Relaxed structures from a DFT study of B at the Σ9 (221)[1-10] symmetric tilt grain boundary in fcc Ir

They can include metastable forms and reference structures, such as a clean host or a free molecule. Learned potentials proposed many of the starting structures, and made any amorphous part.

A periodic cell (BIr152), relaxed in r2SCAN with the first 24 atoms held:
153
Lattice="5.4376 8.1564 0 -5.4376 8.1564 0 0 0 24.9579" pbc="T T T"
Ir -3.399 6.175 0.545
Ir -0.68 6.175 0.545
Ir 2.039 6.175 0.545
Ir -0.68 14.331 0.545
Ir -4.758 8.354 1.165
Ir -2.039 8.355 1.165
Ir 0.68 8.355 1.165
Ir 3.399 8.355 1.165
Ir -0.68 2.534 1.722
Ir -3.399 10.689 1.722
Ir -0.68 10.69 1.722
Ir 2.039 10.69 1.722
Ir -2.039 6.612 23.236
Ir 0.68 6.612 23.236
Ir 3.399 6.612 23.236
Ir 0.68 14.768 23.236
Ir -0.68 4.277 23.792
Ir 2.039 4.277 23.792
Ir -0.68 12.433 23.792
Ir 2.039 12.433 23.792
Ir 0.68 2.096 24.413
Ir -2.039 10.253 24.413
Ir 0.68 10.253 24.413
Ir 3.399 10.253 24.413
Ir -2.04 4.756 2.401
Ir 0.679 4.755 2.395
Ir -2.039 12.911 2.394
Ir 0.68 12.913 2.401
Ir -0.682 7.021 3.048
Ir 2.039 7.018 3.045
Ir -0.678 15.177 3.048
Ir -3.398 7.019 3.053
Ir 0.681 1.136 3.673
Ir -2.042 9.293 3.673
Ir 0.677 9.298 3.669
Ir 3.402 9.298 3.669
Ir -0.683 3.39 4.298
Ir 2.039 3.383 4.297
Ir -0.677 11.546 4.298
Ir 2.039 11.554 4.298
Ir 0.681 5.649 4.946
Ir 3.395 5.648 4.946
Ir -2.043 5.662 4.97
Ir 0.682 13.818 4.97
Ir -3.399 7.947 5.599
Ir 2.04 7.947 5.569
Ir -0.683 7.953 5.592
Ir 4.762 7.952 5.592
Ir 0.678 2.029 6.237
Ir -2.038 10.186 6.236
Ir 0.674 10.196 6.225
Ir 3.403 10.195 6.226
Ir -0.68 4.276 6.872
Ir 2.038 4.257 6.858
Ir -0.68 12.432 6.871
Ir 2.039 12.443 6.871
Ir 0.608 6.535 7.421
Ir 3.471 6.534 7.42
Ir -2.045 6.57 7.507
Ir 0.686 14.725 7.507
Ir 2.038 8.957 8.136
Ir -3.398 8.827 8.183
Ir -0.695 8.844 8.176
Ir 4.772 8.843 8.175
Ir 0.675 2.93 8.799
B 2.041 7.044 8.849
Ir -2.035 11.088 8.8
Ir 0.671 11.108 8.806
Ir 3.407 11.108 8.806
Ir -3.4 5.227 9.429
Ir -0.696 5.212 9.437
Ir -0.665 13.368 9.436
Ir 2.039 5.103 9.474
Ir -4.758 7.48 10.087
Ir -2.038 7.481 10.088
Ir 0.609 7.523 10.249
Ir 3.471 7.524 10.25
Ir -0.674 1.571 10.764
Ir -3.398 9.702 10.771
Ir -0.684 9.729 10.764
Ir 2.04 9.743 10.782
Ir -2.045 3.881 11.324
Ir 0.669 3.872 11.336
Ir -2.03 12.028 11.335
Ir 0.685 12.038 11.324
Ir -0.687 6.041 11.967
Ir 2.038 6.034 11.99
Ir -3.399 6.057 11.952
Ir -0.673 14.197 11.967
Ir 0.68 1.976 13.041
Ir -2.038 10.133 13.042
Ir 0.678 10.139 13.045
Ir 3.402 10.139 13.045
Ir -3.399 7.953 13.661
Ir -0.681 7.955 13.669
Ir 2.038 7.961 13.671
Ir 4.758 7.954 13.669
Ir -2.045 5.62 14.224
Ir 0.673 5.622 14.235
Ir 3.4 5.622 14.234
Ir 0.681 13.776 14.223
Ir -0.681 3.396 14.899
Ir 2.038 3.395 14.898
Ir -0.682 11.552 14.899
Ir 2.038 11.552 14.899
Ir 0.679 1.131 15.551
Ir -2.041 9.288 15.551
Ir 0.678 9.29 15.554
Ir 3.398 9.29 15.553
Ir -3.399 7.016 16.174
Ir -0.681 7.015 16.176
Ir 2.039 7.014 16.176
Ir -0.678 15.171 16.175
Ir -2.04 4.757 16.799
Ir 0.679 4.756 16.799
Ir -2.039 12.913 16.799
Ir 0.68 12.913 16.799
Ir -0.68 2.49 17.468
Ir -3.399 10.646 17.468
Ir -0.68 10.647 17.469
Ir 2.039 10.647 17.469
Ir -4.758 8.362 18.095
Ir -2.04 8.362 18.095
Ir 0.679 8.362 18.095
Ir 3.398 8.361 18.095
Ir -3.399 6.116 18.73
Ir -0.68 6.116 18.73
Ir 2.039 6.115 18.73
Ir -0.68 14.272 18.73
Ir -2.039 3.871 19.366
Ir 0.68 3.87 19.366
Ir -2.039 12.027 19.366
Ir 0.68 12.027 19.366
Ir -0.68 1.585 19.992
Ir -3.399 9.742 19.992
Ir -0.68 9.742 19.992
Ir 2.039 9.742 19.992
Ir -4.759 7.474 20.661
Ir -2.039 7.474 20.661
Ir 0.679 7.475 20.661
Ir 3.398 7.475 20.661
Ir -3.399 5.218 21.286
Ir -0.68 5.219 21.286
Ir 2.038 5.219 21.286
Ir -0.681 13.375 21.286
Ir 0.68 2.943 21.908
Ir -2.039 11.1 21.908
Ir 0.68 11.1 21.907
Ir 3.399 11.1 21.907
Ir -3.398 8.835 22.559
Ir -0.679 8.836 22.56
Ir 2.04 8.835 22.56
Ir 4.759 8.835 22.56

A slab (BIr152), relaxed in r2SCAN with the first 24 atoms held:
153
Lattice="5.4376 8.1564 0 -5.4376 8.1564 0 0 0 36.75" pbc="T T F"
Ir -2.041 6.624 16.655
Ir 0.678 6.623 16.655
Ir 3.397 6.624 16.655
Ir 0.678 14.78 16.655
Ir -0.682 4.281 17.218
Ir 2.037 4.28 17.218
Ir -0.681 12.437 17.218
Ir 2.037 12.437 17.218
Ir 0.678 2.099 17.826
Ir -2.041 10.255 17.826
Ir 0.678 10.255 17.826
Ir 3.397 10.255 17.826
Ir -3.401 6.177 18.92
Ir -0.682 6.177 18.92
Ir 2.037 6.177 18.92
Ir -0.681 14.333 18.92
Ir -4.76 8.358 19.527
Ir -2.041 8.359 19.527
Ir 0.678 8.359 19.527
Ir 3.397 8.359 19.527
Ir -0.682 2.546 20.09
Ir -3.401 10.701 20.09
Ir -0.681 10.702 20.09
Ir 2.037 10.702 20.09
Ir 0.679 1.944 6.502
Ir -2.04 10.1 6.502
Ir 0.679 10.1 6.502
Ir 3.398 10.1 6.502
Ir -3.401 7.925 7.084
Ir -0.682 7.925 7.084
Ir 2.037 7.925 7.084
Ir 4.756 7.925 7.084
Ir -2.043 5.708 7.699
Ir 0.676 5.708 7.699
Ir 3.395 5.708 7.699
Ir 0.676 13.864 7.699
Ir -0.682 3.438 8.208
Ir 2.037 3.438 8.209
Ir -0.681 11.594 8.208
Ir 2.037 11.594 8.208
Ir 0.68 1.145 8.963
Ir -2.039 9.301 8.962
Ir 0.68 9.301 8.962
Ir 3.399 9.301 8.962
Ir -3.399 7.007 9.603
Ir -0.68 7.007 9.603
Ir 2.039 7.007 9.603
Ir -0.68 15.163 9.603
Ir -2.038 4.742 10.197
Ir 0.681 4.742 10.197
Ir -2.038 12.899 10.197
Ir 0.681 12.899 10.197
Ir -0.681 2.49 10.86
Ir -3.399 10.647 10.86
Ir -0.681 10.647 10.86
Ir 2.038 10.647 10.86
Ir -4.761 8.377 11.476
Ir -2.042 8.377 11.476
Ir 0.677 8.377 11.476
Ir 3.396 8.377 11.476
Ir -3.4 6.124 12.145
Ir -0.681 6.124 12.144
Ir 2.038 6.124 12.145
Ir -0.681 14.28 12.145
Ir -2.039 3.883 12.763
Ir 0.679 3.883 12.763
Ir -2.039 12.04 12.763
Ir 0.679 12.04 12.763
Ir -0.681 1.596 13.401
Ir -3.4 9.753 13.4
Ir -0.681 9.753 13.401
Ir 2.038 9.753 13.4
Ir -4.76 7.478 14.07
Ir -2.041 7.478 14.07
Ir 0.678 7.478 14.07
Ir 3.396 7.478 14.07
Ir -3.401 5.225 14.696
Ir -0.682 5.225 14.695
Ir 2.037 5.225 14.695
Ir -0.682 13.381 14.696
Ir 0.679 2.956 15.318
Ir -2.04 11.112 15.318
Ir 0.679 11.112 15.318
Ir 3.397 11.112 15.318
Ir -3.4 8.847 15.96
Ir -0.682 8.847 15.961
Ir 2.037 8.847 15.96
Ir 4.756 8.847 15.96
Ir -2.041 4.768 20.786
Ir 0.678 4.768 20.786
Ir -2.041 12.925 20.782
Ir 0.678 12.925 20.783
Ir -3.4 7.034 21.428
Ir -0.681 7.036 21.426
Ir 2.038 7.034 21.427
Ir -0.681 15.19 21.435
Ir 0.677 1.147 22.049
Ir -2.042 9.304 22.05
Ir 3.396 9.303 22.049
Ir 0.678 9.304 22.05
Ir -0.682 3.397 22.677
Ir 2.037 3.4 22.674
Ir -0.682 11.562 22.674
Ir 2.037 11.557 22.675
Ir -2.039 5.674 23.343
Ir 0.677 5.674 23.343
Ir 3.394 5.673 23.348
Ir 0.681 13.829 23.348
Ir -3.396 7.961 23.981
Ir -0.68 7.962 23.982
Ir 2.036 7.961 23.981
Ir 4.758 7.96 23.982
Ir 0.681 2.046 24.603
Ir -2.038 10.205 24.598
Ir 0.676 10.204 24.599
Ir 3.395 10.203 24.602
Ir -0.683 4.296 25.268
Ir 2.039 4.302 25.264
Ir -0.682 12.451 25.272
Ir 2.033 12.46 25.264
Ir -2.037 6.566 25.882
Ir 0.677 6.566 25.883
Ir 3.404 6.567 25.885
Ir 0.672 14.723 25.885
Ir -3.4 8.822 26.547
Ir -0.68 8.825 26.546
Ir 2.041 8.823 26.547
Ir 4.758 8.83 26.536
Ir 0.675 2.923 27.146
Ir -2.046 11.088 27.143
Ir 0.687 11.088 27.144
Ir 3.401 11.077 27.145
Ir -3.397 5.225 27.791
Ir -0.679 5.209 27.775
Ir 2.039 5.224 27.791
Ir -0.681 13.364 27.797
Ir -4.702 7.505 28.49
Ir -2.03 7.514 28.543
Ir 0.667 7.516 28.544
Ir 3.341 7.504 28.489
Ir -3.378 9.788 29.045
Ir -0.682 9.793 29.048
Ir 2.013 9.787 29.044
Ir -0.683 1.652 29.156
Ir -2.061 3.845 29.667
Ir 0.701 3.843 29.666
Ir -2.05 12.009 29.662
Ir 0.689 12.008 29.662
B 4.755 8.029 30.081
Ir -0.679 6.018 30.241
Ir -3.36 6.006 30.264
Ir 2 6.007 30.264
Ir -0.679 14.189 30.302

A slab (BIr152), relaxed in r2SCAN with the first 24 atoms held:
153
Lattice="5.4376 8.1564 0 -5.4376 8.1564 0 0 0 36.75" pbc="T T F"
Ir -2.041 6.624 16.655
Ir 0.678 6.623 16.655
Ir 3.397 6.624 16.655
Ir 0.678 14.78 16.655
Ir -0.682 4.281 17.218
Ir 2.037 4.28 17.218
Ir -0.681 12.437 17.218
Ir 2.037 12.437 17.218
Ir 0.678 2.099 17.826
Ir -2.041 10.255 17.826
Ir 0.678 10.255 17.826
Ir 3.397 10.255 17.826
Ir -3.401 6.177 18.92
Ir -0.682 6.177 18.92
Ir 2.037 6.177 18.92
Ir -0.681 14.333 18.92
Ir -4.76 8.358 19.527
Ir -2.041 8.359 19.527
Ir 0.678 8.359 19.527
Ir 3.397 8.359 19.527
Ir -0.682 2.546 20.09
Ir -3.401 10.701 20.09
Ir -0.681 10.702 20.09
Ir 2.037 10.702 20.09
B 2.035 6.109 6.318
Ir 0.689 1.959 6.503
Ir -2.051 10.117 6.505
Ir 0.665 10.124 6.493
Ir 3.411 10.125 6.494
Ir 2.037 7.994 6.989
Ir -3.401 7.931 7.084
Ir -0.717 7.952 7.083
Ir 4.791 7.951 7.083
Ir 0.6 5.654 7.644
Ir 3.473 5.653 7.642
Ir -2.051 5.707 7.698
Ir 0.686 13.862 7.699
Ir -0.689 3.427 8.217
Ir 2.036 3.401 8.247
Ir -0.674 11.584 8.218
Ir 2.037 11.588 8.217
Ir 0.67 1.136 8.972
Ir -2.031 9.291 8.972
Ir 0.684 9.286 8.965
Ir 3.392 9.286 8.965
Ir -3.4 7.005 9.6
Ir -0.668 7.013 9.601
Ir 2.038 7.008 9.603
Ir -0.693 15.169 9.601
Ir -2.035 4.745 10.201
Ir 0.69 4.751 10.191
Ir -2.051 12.907 10.19
Ir 0.676 12.903 10.203
Ir -0.68 2.496 10.864
Ir -3.4 10.641 10.857
Ir 2.037 10.649 10.861
Ir -0.683 10.652 10.864
Ir -4.758 8.377 11.482
Ir -2.046 8.377 11.483
Ir 0.675 8.378 11.474
Ir 3.397 8.378 11.473
Ir -3.4 6.125 12.146
Ir -0.683 6.125 12.145
Ir 2.038 6.119 12.144
Ir -0.681 14.281 12.146
Ir -2.04 3.884 12.764
Ir 0.675 3.879 12.765
Ir -2.036 12.036 12.765
Ir 0.679 12.041 12.764
Ir -0.685 1.594 13.401
Ir -3.4 9.748 13.396
Ir -0.677 9.75 13.401
Ir 2.038 9.752 13.401
Ir -4.762 7.479 14.072
Ir -2.041 7.48 14.071
Ir 0.678 7.478 14.069
Ir 3.394 7.478 14.069
Ir -3.401 5.226 14.697
Ir -0.682 5.226 14.696
Ir 2.036 5.224 14.69
Ir -0.684 13.382 14.696
Ir 0.679 2.955 15.316
Ir -2.042 11.112 15.316
Ir 0.678 11.112 15.317
Ir 3.397 11.112 15.318
Ir -3.401 8.845 15.961
Ir -0.681 8.847 15.961
Ir 2.037 8.846 15.961
Ir 4.755 8.846 15.96
Ir -2.041 4.768 20.785
Ir 0.678 4.768 20.785
Ir -2.041 12.925 20.785
Ir 0.678 12.925 20.785
Ir -3.4 7.034 21.428
Ir -0.681 7.034 21.427
Ir 2.038 7.034 21.427
Ir -0.681 15.19 21.427
Ir 0.677 1.146 22.05
Ir -2.042 9.303 22.049
Ir 0.677 9.303 22.05
Ir 3.396 9.303 22.05
Ir -0.682 3.399 22.675
Ir 2.037 3.399 22.675
Ir -0.682 11.556 22.675
Ir 2.037 11.556 22.675
Ir -2.04 5.674 23.345
Ir 0.678 5.674 23.345
Ir 3.397 5.674 23.345
Ir 0.679 13.831 23.345
Ir -3.399 7.961 23.982
Ir -0.68 7.961 23.982
Ir 2.039 7.961 23.982
Ir 4.758 7.961 23.982
Ir 0.679 2.045 24.6
Ir -2.04 10.202 24.6
Ir 0.678 10.202 24.6
Ir 3.397 10.202 24.6
Ir -0.682 4.298 25.269
Ir 2.037 4.298 25.269
Ir -0.682 12.454 25.269
Ir 2.037 12.454 25.269
Ir -2.04 6.568 25.885
Ir 0.679 6.568 25.885
Ir 3.398 6.568 25.885
Ir 0.679 14.725 25.885
Ir -3.397 8.82 26.547
Ir -0.678 8.82 26.548
Ir 2.041 8.82 26.548
Ir 4.76 8.82 26.547
Ir 0.68 2.928 27.142
Ir -2.039 11.085 27.142
Ir 0.68 11.085 27.142
Ir 3.398 11.085 27.142
Ir -3.398 5.222 27.782
Ir -0.679 5.222 27.782
Ir 2.04 5.222 27.782
Ir -0.679 13.379 27.782
Ir -4.759 7.516 28.536
Ir -2.041 7.516 28.536
Ir 0.678 7.516 28.537
Ir 3.397 7.515 28.537
Ir -0.683 1.629 29.046
Ir -3.402 9.786 29.046
Ir -0.683 9.786 29.046
Ir 2.036 9.786 29.046
Ir -2.041 3.846 29.661
Ir 0.678 3.846 29.661
Ir -2.041 12.003 29.661
Ir 0.678 12.003 29.661
Ir -3.399 6.021 30.243
Ir -0.68 6.021 30.243
Ir 2.039 6.021 30.243
Ir -0.68 14.178 30.243

A slab (BIr152), relaxed in r2SCAN with the first 24 atoms held:
153
Lattice="5.4376 8.1564 0 -5.4376 8.1564 0 0 0 36.75" pbc="T T F"
Ir -2.041 6.624 16.655
Ir 0.678 6.623 16.655
Ir 3.397 6.624 16.655
Ir 0.678 14.78 16.655
Ir -0.682 4.281 17.218
Ir 2.037 4.28 17.218
Ir -0.681 12.437 17.218
Ir 2.037 12.437 17.218
Ir 0.678 2.099 17.826
Ir -2.041 10.255 17.826
Ir 0.678 10.255 17.826
Ir 3.397 10.255 17.826
Ir -3.401 6.177 18.92
Ir -0.682 6.177 18.92
Ir 2.037 6.177 18.92
Ir -0.681 14.333 18.92
Ir -4.76 8.358 19.527
Ir -2.041 8.359 19.527
Ir 0.678 8.359 19.527
Ir 3.397 8.359 19.527
Ir -0.682 2.546 20.09
Ir -3.401 10.701 20.09
Ir -0.681 10.702 20.09
Ir 2.037 10.702 20.09
B -3.398 9.265 5.389
Ir 0.575 1.935 6.439
Ir -1.932 10.089 6.438
Ir 0.696 10.107 6.51
Ir 3.387 10.108 6.511
Ir -3.398 7.88 6.975
Ir -0.637 7.904 7.093
Ir 2.04 7.916 7.091
Ir 4.716 7.904 7.093
Ir -2.041 5.718 7.699
Ir 0.684 5.695 7.708
Ir 3.392 5.695 7.708
Ir 0.679 13.876 7.699
Ir 2.039 3.41 8.229
Ir -0.686 3.457 8.225
Ir -0.674 11.612 8.224
Ir 2.038 11.6 8.212
Ir 0.686 1.139 8.956
Ir -2.044 9.296 8.956
Ir 0.68 9.304 8.968
Ir 3.401 9.303 8.969
Ir -3.397 7.026 9.592
Ir -0.681 7.01 9.602
Ir 2.039 7.004 9.61
Ir -0.676 15.165 9.601
Ir 0.683 4.735 10.198
Ir -2.045 4.754 10.205
Ir -2.038 12.891 10.198
Ir 0.689 12.909 10.204
Ir -0.681 2.489 10.854
Ir -3.398 10.638 10.854
Ir -0.677 10.646 10.853
Ir 2.04 10.65 10.862
Ir -4.762 8.373 11.483
Ir -2.037 8.373 11.482
Ir 0.678 8.375 11.478
Ir 3.397 8.374 11.478
Ir -3.399 6.118 12.146
Ir -0.678 6.122 12.146
Ir 2.039 6.121 12.147
Ir -0.683 14.278 12.146
Ir -2.036 3.879 12.764
Ir 0.682 3.878 12.762
Ir -2.04 12.035 12.763
Ir 0.677 12.036 12.764
Ir -0.681 1.597 13.402
Ir -3.399 9.754 13.4
Ir -0.68 9.754 13.402
Ir 2.038 9.752 13.401
Ir -4.759 7.481 14.065
Ir -2.041 7.482 14.065
Ir 0.678 7.477 14.07
Ir 3.398 7.477 14.071
Ir -3.4 5.227 14.694
Ir -0.68 5.225 14.697
Ir 2.038 5.224 14.695
Ir -0.683 13.381 14.697
Ir 0.679 2.955 15.318
Ir -2.04 11.112 15.319
Ir 0.679 11.111 15.318
Ir 3.398 11.112 15.319
Ir -3.4 8.847 15.958
Ir -0.68 8.847 15.961
Ir 2.038 8.845 15.959
Ir 4.756 8.847 15.961
Ir -2.041 4.768 20.785
Ir 0.678 4.768 20.785
Ir -2.041 12.924 20.785
Ir 0.678 12.924 20.785
Ir -3.399 7.034 21.428
Ir -0.681 7.033 21.428
Ir 2.038 7.034 21.427
Ir -0.681 15.19 21.428
Ir 0.678 1.146 22.05
Ir -2.041 9.302 22.05
Ir 0.678 9.302 22.05
Ir 3.396 9.302 22.05
Ir -0.681 3.399 22.676
Ir 2.038 3.399 22.676
Ir -0.681 11.555 22.676
Ir 2.037 11.555 22.676
Ir -2.04 5.674 23.345
Ir 0.679 5.674 23.345
Ir 3.398 5.674 23.345
Ir 0.679 13.83 23.345
Ir -3.398 7.96 23.983
Ir -0.68 7.96 23.983
Ir 2.039 7.96 23.983
Ir 4.758 7.96 23.983
Ir 0.679 2.044 24.601
Ir -2.04 10.201 24.601
Ir 0.679 10.201 24.601
Ir 3.398 10.201 24.601
Ir -0.682 4.297 25.269
Ir 2.037 4.297 25.27
Ir -0.682 12.454 25.269
Ir 2.037 12.454 25.27
Ir -2.039 6.567 25.886
Ir 0.679 6.567 25.886
Ir 3.398 6.567 25.886
Ir 0.679 14.724 25.886
Ir -3.397 8.819 26.549
Ir -0.678 8.819 26.549
Ir 2.041 8.819 26.549
Ir 4.76 8.819 26.549
Ir 0.68 2.927 27.143
Ir -2.039 11.084 27.143
Ir 0.68 11.084 27.143
Ir 3.399 11.083 27.143
Ir -3.398 5.221 27.784
Ir -0.679 5.221 27.784
Ir 2.04 5.221 27.784
Ir -0.679 13.378 27.784
Ir -4.759 7.514 28.538
Ir -2.04 7.514 28.538
Ir 0.679 7.514 28.538
Ir 3.398 7.514 28.538
Ir -0.682 1.628 29.047
Ir -3.401 9.785 29.047
Ir -0.682 9.785 29.047
Ir 2.037 9.784 29.047
Ir -2.04 3.845 29.662
Ir 0.679 3.845 29.662
Ir -2.04 12.002 29.662
Ir 0.678 12.002 29.662
Ir -3.398 6.02 30.245
Ir -0.68 6.02 30.245
Ir 2.039 6.02 30.245
Ir -0.68 14.177 30.245
